Relaxed surfaces of HfZr3O8 (P-1)

Miller indices refer to the conventional cell with roughly a = 5.2 Å, b = 5.4 Å, c = 10.4 Å, alpha = 89.9°, beta = 89.9°, gamma = 80.2°. A slab's termination, or an adsorbate's site, needn't be the most stable one. Unless it was free, the lattice is the bulk crystal's, which may come from another functional.

A (112) slab (8 Hf, 64 O and 24 Zr atoms), relaxed in r2SCAN:
96
Lattice="6.7636 0 0 -0.2653 13.1198 0 0 0 26.9937" pbc="T T F"
O 1.68 2.504 7.507
O 4.962 9.076 7.506
O 1.946 8.224 7.942
O 5.478 1.668 7.951
O 3.449 4.87 8.031
O -0.063 11.4 8.054
O 3.304 0.495 8.423
Zr 3.443 2.623 8.372
Hf -0.041 9.183 8.414
O 6.555 7.07 8.461
O 0.408 4.664 8.632
O 3.66 11.229 8.643
Zr 1.793 6.265 8.664
Zr 5.043 12.831 8.664
Hf 0.311 2.609 8.942
Zr 5.229 5.555 8.943
Zr 3.584 9.16 8.909
Zr 1.718 12.114 8.947
O 0.516 0.452 9.455
O 3.76 7 9.468
O 5.079 3.569 9.653
O 1.554 10.119 9.66
O 2.251 2.765 9.985
O 5.527 9.3 9.998
O 1.561 6.525 10.644
O 4.788 13.096 10.637
O 5.512 5.825 11.03
O 2.016 12.386 11.027
O 0.065 2.397 11.22
O 3.317 8.94 11.245
Zr 0.269 0.199 11.579
Hf 3.516 6.763 11.576
O -0.174 11.267 11.732
Zr 5.299 3.762 11.8
O 3.342 4.714 11.751
Zr 1.791 10.321 11.802
Zr 2.025 3.138 11.989
Zr 5.272 9.693 11.994
O 3.977 2.213 12.09
O 0.465 8.776 12.109
Hf 3.782 0.193 12.273
Zr 0.267 6.75 12.274
O 0.504 4.541 12.597
O 3.755 11.119 12.579
O 1.805 1.1 12.774
O 5.04 7.651 12.781
O 5.705 0.355 13.132
O 2.207 6.907 13.14
O 5.109 4.135 13.862
O 1.579 10.704 13.854
O 2.245 3.391 14.22
O 5.509 9.959 14.212
O 0.03 6.491 14.415
O 3.281 13.069 14.397
Hf 0.269 4.298 14.721
Zr 3.518 10.86 14.719
O 0.074 2.278 14.904
O 3.321 8.834 14.884
Zr 2.026 1.352 15.005
Zr 5.277 7.917 14.999
Zr 5.515 0.728 15.193
Zr 1.994 7.289 15.192
O 0.443 12.896 15.243
O 3.959 6.343 15.262
Zr 3.782 4.292 15.415
Hf 0.269 10.847 15.418
O 0.468 8.67 15.749
O 3.985 2.094 15.774
O 1.769 5.224 15.967
O 5.037 11.786 15.964
O 2.225 11.085 16.35
O 5.761 4.514 16.357
O 1.8 1.726 17.009
O 5.022 8.311 16.995
O 5.735 0.921 17.341
O 2.231 7.491 17.334
O 3.534 4.039 17.539
O 0.025 10.61 17.526
Zr 2.068 5.496 18.047
Hf 3.739 1.882 18.051
Zr 0.202 8.45 18.085
Zr 5.32 12.055 18.051
Zr 5.506 4.779 18.329
Zr 1.993 11.345 18.33
O 0.125 6.381 18.351
O 3.378 12.946 18.361
O 3.994 10.54 18.533
Zr 0.607 1.867 18.622
O 0.746 3.996 18.571
Hf 3.826 8.427 18.58
O 3.848 6.21 18.94
O 5.336 2.822 19.043
O 0.336 12.741 18.962
O 1.839 9.386 19.052
O 2.37 1.986 19.487
O 5.587 8.534 19.488

A (1-12) slab (8 Hf, 64 O and 24 Zr atoms), relaxed in r2SCAN:
96
Lattice="7.9762 0 0 0.2434 12.4323 0 0 0 25.9277" pbc="T T F"
O 2.863 2.165 7.609
O 6.959 8.381 7.623
O 3.232 5.103 7.941
O 7.923 5.55 7.889
O 7.351 11.343 7.945
O 4.08 11.755 7.884
O 5.96 2.289 8.147
O 2.09 8.536 8.135
Zr 4.145 3.335 8.547
Zr 0.26 9.57 8.538
Hf 5.685 0.076 8.64
Zr 1.825 6.295 8.614
Zr 2.346 0.637 8.804
Hf 6.464 6.854 8.825
Zr 7.581 3.642 8.89
Zr 3.711 9.851 8.88
O 5.81 4.8 9.208
O 1.954 11.008 9.227
O 0.685 1.872 9.265
O 4.79 8.074 9.259
O 4.021 1.337 9.73
O 8.116 7.554 9.734
O 1.178 4.658 9.865
O 5.304 10.878 9.855
O 6.651 0.386 10.413
O 2.778 6.59 10.42
O 3.791 3.752 10.611
O 7.922 9.97 10.611
O 7.048 3.225 10.841
O 3.193 9.449 10.842
O 1.937 0.4 11.026
O 6.042 6.625 11.017
Zr 0.118 1.471 11.343
Zr 4.222 7.69 11.341
Zr 5.595 4.562 11.461
Hf 1.735 10.778 11.454
Hf 2.159 4.947 11.625
Zr 6.273 11.156 11.631
Zr 3.58 1.804 11.741
Zr 7.696 8.02 11.741
O 1.732 2.894 12.059
O 5.849 9.096 12.071
O 4.619 0.075 12.224
O 0.74 6.277 12.215
O 3.989 5.721 12.482
O 8.126 11.934 12.483
O 4.99 2.893 12.709
O 1.142 9.116 12.686
O 6.643 4.721 13.241
O 2.795 10.944 13.219
O 7.635 1.902 13.445
O 3.796 8.116 13.446
O 2.922 1.33 13.704
O 7.045 7.56 13.712
O 1.936 4.741 13.856
O 6.053 10.943 13.869
Zr 8.065 5.817 14.186
Zr 4.205 12.033 14.186
Zr 1.512 2.681 14.297
Hf 5.626 8.89 14.303
Hf 6.05 3.059 14.474
Zr 2.19 9.275 14.466
Zr 3.563 6.146 14.587
Zr 7.667 12.365 14.585
O 5.604 1.004 14.902
O 1.743 7.212 14.91
O 4.592 4.388 15.086
O 0.737 10.612 15.087
O 7.839 3.866 15.317
O 3.994 10.084 15.316
O 0.891 1.019 15.514
O 5.007 7.247 15.507
O 2.481 2.959 16.073
O 6.607 9.179 16.063
O 3.521 0.068 16.198
O 7.645 6.283 16.193
O 5.831 2.828 16.701
O 2.995 5.763 16.669
O 1.975 9.037 16.719
O 7.1 11.965 16.662
Zr 4.074 3.986 17.048
Zr 0.204 10.195 17.038
Zr 5.196 0.768 17.124
Hf 1.321 6.982 17.103
Hf 1.856 1.329 17.288
Zr 5.959 7.542 17.313
Zr 7.525 4.267 17.389
Zr 3.64 10.501 17.381
O 5.695 5.301 17.793
O 1.825 11.548 17.78
O 3.705 2.082 18.044
O 0.434 2.494 17.983
O 7.838 8.286 18.039
O 4.553 8.733 17.987
O 0.826 5.455 18.305
O 4.922 11.671 18.319

A (-112) slab (8 Hf, 64 O and 24 Zr atoms), relaxed in r2SCAN:
96
Lattice="7.9762 0 0 -0.2087 12.4316 0 0 0 25.9089" pbc="T T F"
O 4.942 3.497 7.586
O 0.823 9.693 7.613
O 1.997 0.133 7.879
O 5.291 0.546 7.94
O 5.887 6.339 7.871
O 1.2 6.783 7.944
O 0.063 3.324 8.134
O 3.907 9.542 8.124
Zr 6.208 2.315 8.544
Zr 7.764 5.594 8.602
Hf 2.115 8.533 8.567
Zr 3.658 11.803 8.606
Zr 4.404 5.001 8.787
Zr 0.305 11.215 8.787
Hf 1.638 2.013 8.898
Zr 5.525 8.233 8.874
O 7.86 0.866 9.22
O 2.739 3.765 9.239
O 3.753 7.081 9.207
O 6.601 9.999 9.259
O 6.072 4.301 9.725
O 1.977 10.517 9.72
O 3.221 0.995 9.852
O 7.106 7.208 9.853
O 0.746 5.278 10.4
O 4.61 11.481 10.41
O 5.841 1.911 10.604
O 1.746 8.122 10.593
O 1.13 2.425 10.838
O 5.003 8.651 10.838
O 3.997 5.232 11.012
O -0.12 11.444 11.011
Zr 2.171 4.176 11.338
Hf 6.048 10.389 11.331
Zr 7.638 1.084 11.453
Zr 3.551 7.303 11.451
Zr 4.19 0.7 11.619
Zr 0.101 6.915 11.621
Hf 5.621 3.846 11.725
Zr 1.524 10.07 11.73
O 3.79 2.773 12.054
O 7.65 8.988 12.052
O 6.665 5.563 12.202
O 2.559 11.792 12.221
O 1.953 6.139 12.491
O 5.828 12.347 12.474
O 7.031 2.758 12.682
O 2.928 8.962 12.692
O 0.719 0.917 13.227
O 4.614 7.145 13.217
O 1.713 3.76 13.435
O 5.588 9.968 13.418
O 4.982 4.315 13.688
O 0.876 10.544 13.706
O 3.96 0.903 13.855
O -0.109 7.119 13.857
Zr 6.017 6.037 14.179
Hf 1.921 12.261 14.184
Zr 3.56 2.975 14.29
Zr 7.44 9.192 14.288
Zr 0.112 2.591 14.456
Zr 3.991 8.804 14.458
Hf 1.494 5.718 14.578
Zr 5.37 11.931 14.571
O 7.661 4.663 14.898
O 3.544 10.875 14.897
O 6.62 1.251 15.071
O 2.539 7.456 15.071
O 1.909 1.764 15.305
O 5.795 7.985 15.316
O 2.932 4.626 15.499
O 6.796 10.829 15.509
O 4.529 2.68 16.057
O 0.435 8.899 16.056
O 5.564 5.59 16.189
O 1.47 11.806 16.184
O 0.941 6.108 16.649
O 7.866 2.809 16.689
O 3.788 9.026 16.701
O 4.802 12.342 16.669
Hf 6.112 1.663 17.011
Zr 2.016 7.874 17.035
Zr 7.237 4.892 17.122
Zr 3.138 11.106 17.122
Zr 3.883 4.304 17.303
Hf 5.427 7.574 17.342
Zr 7.754 10.513 17.307
Zr 1.542 1.361 17.365
O 7.687 0.351 17.775
O 3.635 6.565 17.785
O 2.459 3.13 17.969
O 5.753 3.542 18.03
O 6.341 9.324 17.965
O 1.654 9.768 18.038
O 2.809 0.179 18.323
O 6.719 6.414 18.296

A (11-1) slab (6 Hf, 48 O and 18 Zr atoms), relaxed in r2SCAN with the first 31 atoms held:
72
Lattice="6.7636 0 0 -3.2473 11.1751 0 0 0 26.9354" pbc="T T F"
O -1.693 9.754 11.221
O 5.04 0.922 11.421
O 0.027 6.587 11.407
O 3.325 3.341 11.537
Zr 0.277 10.581 11.588
Hf 0.256 0.005 11.939
O 3.973 7.259 11.993
O 0.506 4.005 12.145
O 2.275 9.663 12.098
O 2.206 0.828 12.294
Zr 5.28 2.967 12.37
Zr 2.016 2.744 13.016
O 5.09 4.883 13.092
O 0.027 1.706 13.242
O 1.774 7.223 13.289
Hf 0.277 5.707 13.448
O 0.077 9.628 13.394
O 3.971 2.37 13.85
Zr 3.773 6.305 13.798
O 2.257 4.789 13.965
O -2.741 10.3 13.979
O -1.021 7.132 14.165
Zr 2.034 9.271 14.227
O 5.069 0.007 14.943
Zr -1.233 9.044 14.88
O 1.791 2.35 15.143
O 3.542 8.015 15.128
Zr 0.275 0.834 15.31
O 0.077 4.769 15.258
Hf 3.771 1.433 15.66
O 0.724 8.687 15.714
O 1.745 9.086 7.166
O -1.553 10.79 7.648
O -0.137 1.771 7.851
Zr 3.531 9.431 8.051
Hf 0.228 9.747 8.334
O -1.272 8.386 8.401
O 3.68 2.62 8.542
Zr 1.685 1.556 8.667
O 2.371 10.598 9.086
O 1.51 3.685 9.16
Zr 5.299 1.436 9.275
O 3.295 0.273 9.528
O -1.648 5.702 9.578
O 3.302 8.154 9.629
Hf 3.534 4.254 9.759
Zr 0.208 4.832 10.187
O 0.505 8.828 10.219
O 0.575 1.186 10.272
O 5.517 3.332 10.3
O 2.179 5.758 10.305
Zr -1.505 7.773 10.399
Zr 2.029 7.622 11.158
O 4.018 5.48 15.805
O -0.977 11.09 15.852
O 5.745 2.206 16.016
Zr 2.009 4.294 16.212
Zr -1.156 4.155 16.722
O 3.616 3.187 16.874
O 3.557 10.814 16.941
Hf 3.843 7.119 17.017
O -1.477 8.671 16.98
O 1.923 6.217 17.096
Zr 0.479 7.663 17.491
O 0.609 3.808 17.561
O -1.146 6.254 17.726
O 3.953 0.397 17.791
O 2.567 8.402 18.024
Zr -1.153 10.519 17.968
Zr 2.332 10.363 18.417
O 0.29 9.231 18.775
O -2.642 10.656 19.343

A (102) slab (6 Hf, 48 O and 18 Zr atoms), relaxed in r2SCAN:
72
Lattice="5.3144 0 0 -1.6677 14.5457 0 0 0 24.5219" pbc="T T F"
O 0.766 1.29 7.587
O 3.572 1.367 7.631
O -0.039 8.532 7.59
O 2.745 8.607 7.634
O 1.032 4.288 7.724
O 0.227 11.535 7.708
O 3.759 4.836 7.897
O 2.939 12.12 7.901
Zr 3.941 6.926 7.958
Zr 3.087 14.212 7.954
Hf 4.835 3.008 8.104
Zr 4.019 10.268 8.078
O 2.302 6.644 9.125
O 1.43 13.905 9.083
Zr 2.102 1.177 9.184
Hf 1.283 8.436 9.192
Zr 2.106 4.591 9.328
Zr 1.287 11.849 9.327
O -0.328 7.021 9.589
O -1.208 14.308 9.593
O 3.377 2.907 9.662
O 2.549 10.156 9.658
O 0.699 2.824 9.777
O -0.108 10.079 9.777
O 0.094 12.3 11.13
O 0.948 5.017 11.151
O 3.609 5.082 11.223
O 2.775 12.36 11.192
O 2.069 0.761 11.284
O 1.253 8.046 11.29
Zr 4.816 3.334 11.495
Zr 3.979 10.605 11.482
Zr -0.444 6.749 11.668
Hf -1.284 14.022 11.658
O 4.742 1.273 11.795
O 3.91 8.547 11.804
O 3.122 3.076 12.727
O 2.287 10.347 12.718
Hf 2.166 4.872 12.864
Zr 1.326 12.145 12.854
Zr 3.049 1.015 13.027
Zr 2.217 8.29 13.04
O 0.481 3.588 13.238
O -0.371 10.849 13.232
O 3.422 6.535 13.33
O 2.587 13.813 13.299
O 0.789 6.595 13.392
O -0.066 13.878 13.371
O 1.851 1.525 14.745
O 0.99 8.816 14.744
O 4.487 1.442 14.86
O 2.09 4.586 14.929
O 3.647 8.739 14.864
O 1.21 11.874 14.933
Zr -0.405 7.046 15.195
Zr -1.224 14.304 15.194
Zr 0.448 3.172 15.338
Hf -0.401 10.459 15.33
O -0.548 4.99 15.439
O 3.895 12.251 15.397
Hf 3.03 1.341 16.418
Zr 2.177 8.627 16.444
Zr 3.11 4.683 16.568
O 3.258 6.774 16.621
Zr 2.256 11.969 16.564
O 2.438 14.059 16.625
O 1.518 0.061 16.798
O 0.655 7.36 16.814
O 4.293 2.983 16.891
O 1.784 3.06 16.935
O 3.452 10.288 16.888
O 0.921 10.362 16.932

A (112) slab (12 Hf, 96 O and 36 Zr atoms), relaxed in r2SCAN with the first 48 atoms held:
144
Lattice="6.7636 0 0 -0.2653 13.1198 0 0 0 33.3332" pbc="T T F"
O 5.091 4.179 13.847
O 1.556 10.746 13.839
O 2.258 3.387 14.226
O 5.525 9.952 14.222
O 0.028 6.508 14.411
O 3.278 13.086 14.392
Hf 0.279 4.309 14.734
Zr 3.526 10.868 14.736
O 0.078 2.276 14.887
O 3.326 8.831 14.873
Zr 2.033 1.37 15.007
Zr 5.283 7.934 15.007
Zr 5.533 0.704 15.157
Zr 2.017 7.259 15.157
O 3.974 6.362 15.291
O 0.459 12.918 15.276
Zr 3.774 4.325 15.428
Hf 0.258 10.885 15.429
O 4.022 2.108 15.772
O 0.508 8.686 15.752
O 1.775 5.241 15.941
O 5.042 11.807 15.938
O 5.744 4.447 16.324
O 2.209 11.014 16.317
O 1.843 1.763 17.017
O 5.072 8.33 17.009
O 5.773 0.97 17.395
O 2.276 7.536 17.392
O 3.543 4.091 17.581
O 0.03 10.67 17.561
Hf 3.794 1.892 17.904
Zr 0.278 8.452 17.906
O 0.078 6.415 18.042
O 3.328 12.979 18.057
Zr 2.035 5.518 18.177
Zr 5.283 12.073 18.177
Zr 5.532 4.843 18.326
Zr 2.019 11.407 18.326
O 3.974 10.501 18.446
O 0.725 3.946 18.461
Zr 0.526 1.909 18.597
Hf 3.773 8.468 18.599
O 4.024 6.269 18.922
O 0.508 12.811 18.942
O 5.291 2.825 19.111
O 1.793 9.39 19.108
O 2.495 2.031 19.494
O 5.724 8.598 19.486
O 1.677 2.503 7.511
O 4.959 9.074 7.511
O 1.945 8.221 7.943
O 5.476 1.665 7.953
O 3.447 4.866 8.03
O -0.065 11.397 8.053
O 3.303 0.491 8.421
Zr 3.439 2.619 8.375
Hf -0.043 9.178 8.418
O 6.553 7.066 8.46
O 0.407 4.661 8.633
O 3.659 11.226 8.644
Zr 1.79 6.264 8.664
Zr 5.04 12.829 8.664
Hf 0.307 2.608 8.946
Zr 5.228 5.549 8.939
Zr 3.58 9.159 8.913
Zr 1.716 12.107 8.943
O 0.516 0.448 9.453
O 3.759 6.997 9.465
O 5.079 3.567 9.652
O 1.553 10.117 9.66
O 2.248 2.757 9.989
O 5.525 9.292 10.004
O 1.559 6.532 10.645
O 4.787 13.1 10.637
O 5.511 5.825 11.027
O 2.015 12.386 11.025
O 0.062 2.395 11.223
O 3.315 8.938 11.249
Zr 0.274 0.195 11.567
Hf 3.522 6.76 11.565
O 3.337 4.712 11.734
O -0.179 11.265 11.716
Zr 5.295 3.762 11.812
Zr 1.788 10.321 11.814
Zr 2.022 3.138 11.992
Zr 5.269 9.692 11.999
O 3.979 2.208 12.101
O 0.467 8.771 12.121
Hf 3.772 0.188 12.268
Zr 0.257 6.746 12.27
O 0.508 4.543 12.599
O 3.759 11.119 12.584
O 1.801 1.096 12.771
O 5.037 7.648 12.779
O 5.711 0.34 13.134
O 2.214 6.892 13.142
O 1.838 5.885 20.191
O 5.104 12.437 20.199
O 5.779 5.129 20.554
O 2.251 11.681 20.562
O 0.293 1.658 20.75
O 3.544 8.234 20.735
Zr 3.795 6.031 21.063
Hf 0.279 12.589 21.065
O 3.585 4.006 21.213
O 0.073 10.569 21.232
Zr 5.547 3.085 21.334
Zr 2.03 9.639 21.341
Zr 2.264 2.456 21.519
Zr 5.52 9.015 21.522
O 4.231 1.512 21.617
O 0.715 8.065 21.599
Hf 0.53 6.017 21.768
Zr 3.777 12.582 21.766
O 0.737 3.839 22.085
O 3.99 10.383 22.11
O 2.037 0.391 22.308
O 5.305 6.952 22.306
O 2.493 6.245 22.688
O 5.763 12.797 22.696
O 5.29 3.485 23.329
O 1.804 10.02 23.344
O 2.499 2.66 23.673
O 5.737 9.21 23.681
O 0.292 5.78 23.868
O 3.536 12.329 23.88
Zr 2.336 0.67 24.39
Zr 0.472 3.618 24.42
Zr 5.588 7.229 24.394
Hf 3.745 10.169 24.387
O 0.393 1.551 24.689
Zr 2.262 6.513 24.669
O 3.645 8.116 24.7
Zr 5.51 13.068 24.669
Hf 4.095 3.599 24.915
O 4.262 5.711 24.873
O 0.749 12.286 24.912
Zr 0.613 10.158 24.958
O 4.117 1.38 25.28
O 0.605 7.911 25.303
O 2.107 4.556 25.39
O 5.339 11.112 25.381
O 5.856 3.703 25.822
O 2.375 10.274 25.823
